Relaxed point defects in CuGaTe2 (I-42d)

Each is one defect in a periodic cell, named by the atoms that it adds and removes. Nearby atoms may have rearranged, and its site needn't be the most stable one. Unless it was free, the lattice is the bulk crystal's, which may come from another functional.

One interstitial H atom (Cu12Ga12HTe24, charge +1), loosely relaxed in r2SCAN:
49
Lattice="3.0155 -9.0465 -6.0088 3.0155 9.0465 -6.0088 9.0465 -3.0155 6.0088" pbc="T T T"
Cu 6.049 -3.026 -9.012
Ga 9.139 -0.081 -8.957
Cu 5.999 3.077 -8.956
Te 4.528 -4.452 -7.519
Te 7.55 -1.598 -7.505
Te 4.541 1.546 -7.509
Ga 6.121 -5.98 -6.097
Cu 3.037 -3.005 -6.018
Cu 9.067 -3.03 -6.003
Ga 6.062 -0.012 -6
Ga 12.062 -0.003 -5.996
Cu 3.036 3.009 -6.019
Ga 5.989 6.046 -5.983
Te 4.566 -7.624 -4.589
Te 7.628 -4.53 -4.495
Te 13.64 -4.544 -4.494
Te 4.466 -1.508 -4.51
Te 10.493 -1.514 -4.504
Te 7.633 1.502 -4.512
Te 4.46 4.503 -4.498
H 4.481 -6.306 -3.37
Cu 9.077 -6.04 -3.011
Ga 6.058 -2.995 -3.02
Ga 12.066 -3.027 -3.019
Cu 3.033 0.01 -3.019
Cu 9.059 -0.004 -3.003
Ga 6.073 3.013 -3.016
Ga 12.057 3.019 -2.993
Te 10.543 -10.602 -1.518
Te 7.559 -7.459 -1.505
Te 10.566 -4.593 -1.509
Te 4.556 -4.548 -1.463
Te 1.521 -1.411 -1.503
Te 7.557 -1.444 -1.5
Te 4.56 1.429 -1.528
Te 10.566 1.429 -1.502
Te 7.559 4.585 -1.501
Cu 11.969 5.978 -0.059
Cu 6.051 -6.036 0.005
Ga 9.069 -3.019 -0.003
Cu 6.054 -0.005 -0.003
Ga 9.058 3.003 -0.009
Te 10.63 -7.514 1.488
Te 7.489 -4.523 1.501
Te 4.627 -1.535 1.485
Te 10.639 -1.507 1.494
Te 7.489 1.498 1.496
Cu 6.046 -3.034 3.003
Ga 9.068 -0.005 2.991

One interstitial H atom (Cu12Ga12HTe24, charge -1), loosely relaxed in r2SCAN:
49
Lattice="3.0155 -9.0465 -6.0088 3.0155 9.0465 -6.0088 9.0465 -3.0155 6.0088" pbc="T T T"
Cu 6.081 -2.955 -8.997
Te 4.52 -4.417 -7.53
Te 7.619 -1.57 -7.5
Te 4.586 1.563 -7.543
Cu 9.171 -3.067 -6.097
Cu 3.082 2.987 -6.068
Ga 6.036 -5.996 -6.042
Cu 3.027 -2.975 -6.031
Ga 6.088 0.006 -6.04
Ga 6.003 6.044 -6.021
Te 7.602 -4.458 -4.554
Te 10.501 -1.5 -4.55
Te 4.476 -7.499 -4.529
Te 13.72 -4.406 -4.484
Te 4.454 -1.456 -4.536
Te 7.583 1.55 -4.512
Te 4.457 4.534 -4.523
Cu 9.032 -0.002 -3.078
Ga 6.044 -9.022 -3.028
Cu 3.028 -5.992 -3.038
Cu 8.976 -5.958 -3
Ga 6.011 -2.988 -3.04
Ga 12.077 -2.979 -3.031
Cu 2.99 0.048 -3.045
Ga 6.094 3.141 -2.961
Cu 8.961 6.032 -2.976
Te 10.553 -10.605 -1.553
Te 10.631 1.379 -1.627
Te 4.506 1.496 -1.563
Te 7.524 -7.442 -1.501
Te 4.52 -4.561 -1.518
Te 10.551 -4.555 -1.534
Te 1.509 -1.42 -1.542
Te 7.526 -1.412 -1.541
Te 7.681 4.463 -1.431
Cu 5.978 0.016 -0.059
Cu 0.032 0.069 -0.058
Ga 9.069 -9.04 -0.046
Cu 6.024 -6.003 0.005
Ga 9.029 -2.994 -0.032
Ga 9.603 2.46 0.553
Te 10.6 -1.477 1.449
Te 10.633 -7.507 1.457
Te 7.452 -4.474 1.491
Te 4.575 -1.494 1.469
Te 7.326 1.539 1.498
H 10.447 1.498 1.514
Ga 9.005 0.084 2.928
Ga 9.045 -6.005 2.951

One interstitial H atom (Cu12Ga12HTe24, atomic moments summing to 0.6 μB), relaxed in r2SCAN:
49
Lattice="3.0155 -9.0465 -6.0088 3.0155 9.0465 -6.0088 9.0465 -3.0155 6.0088" pbc="T T T"
Cu 6.026 -3.024 -8.997
Ga 9.07 -0.002 -8.983
Te 4.61 1.586 -7.571
Te 4.519 -4.466 -7.504
Te 7.548 -1.59 -7.505
Cu 3.07 3.002 -6.052
Ga 6.042 -6.067 -6.049
Cu 3.013 -3.028 -5.998
Cu 9.043 -3.043 -5.994
Ga 6.045 -0.011 -6.017
Cu 9.036 3.049 -5.981
Ga 6.018 6.103 -5.936
Te 4.49 -7.751 -4.697
Te 13.628 -4.555 -4.51
Te 7.582 -4.549 -4.505
Te 4.462 -1.515 -4.513
Te 10.49 -1.522 -4.508
Te 7.617 1.499 -4.509
Te 4.441 4.521 -4.497
Cu 3.259 -6.118 -3.117
H 4.853 -5.896 -3.084
Cu 9.055 -6.029 -3.002
Ga 6.032 -3.022 -2.998
Ga 12.089 -3.013 -3.013
Cu 3.02 -0.001 -3.026
Cu 9.045 -0.018 -2.999
Ga 6.033 3.01 -3.03
Ga 12.091 2.965 -3.019
Cu 9.045 6.011 -3.006
Te 10.531 -10.609 -1.529
Te 7.526 -7.429 -1.48
Te 10.571 -4.587 -1.508
Te 1.504 -1.462 -1.547
Te 7.533 -1.448 -1.489
Te 4.541 1.427 -1.532
Te 10.561 1.424 -1.508
Te 7.533 4.576 -1.51
Te 4.491 -4.539 -1.442
Cu 11.959 5.916 -0.121
Ga 9.035 -9.042 -0.009
Ga 9.059 -3.023 -0.001
Cu 6.031 0.005 0.011
Ga 9.042 3.001 -0.019
Te 10.662 -7.593 1.504
Te 7.496 -4.532 1.519
Te 10.648 -1.501 1.474
Te 7.475 1.506 1.502
Te 4.611 -1.475 1.553
Ga 9.066 -0.006 2.99
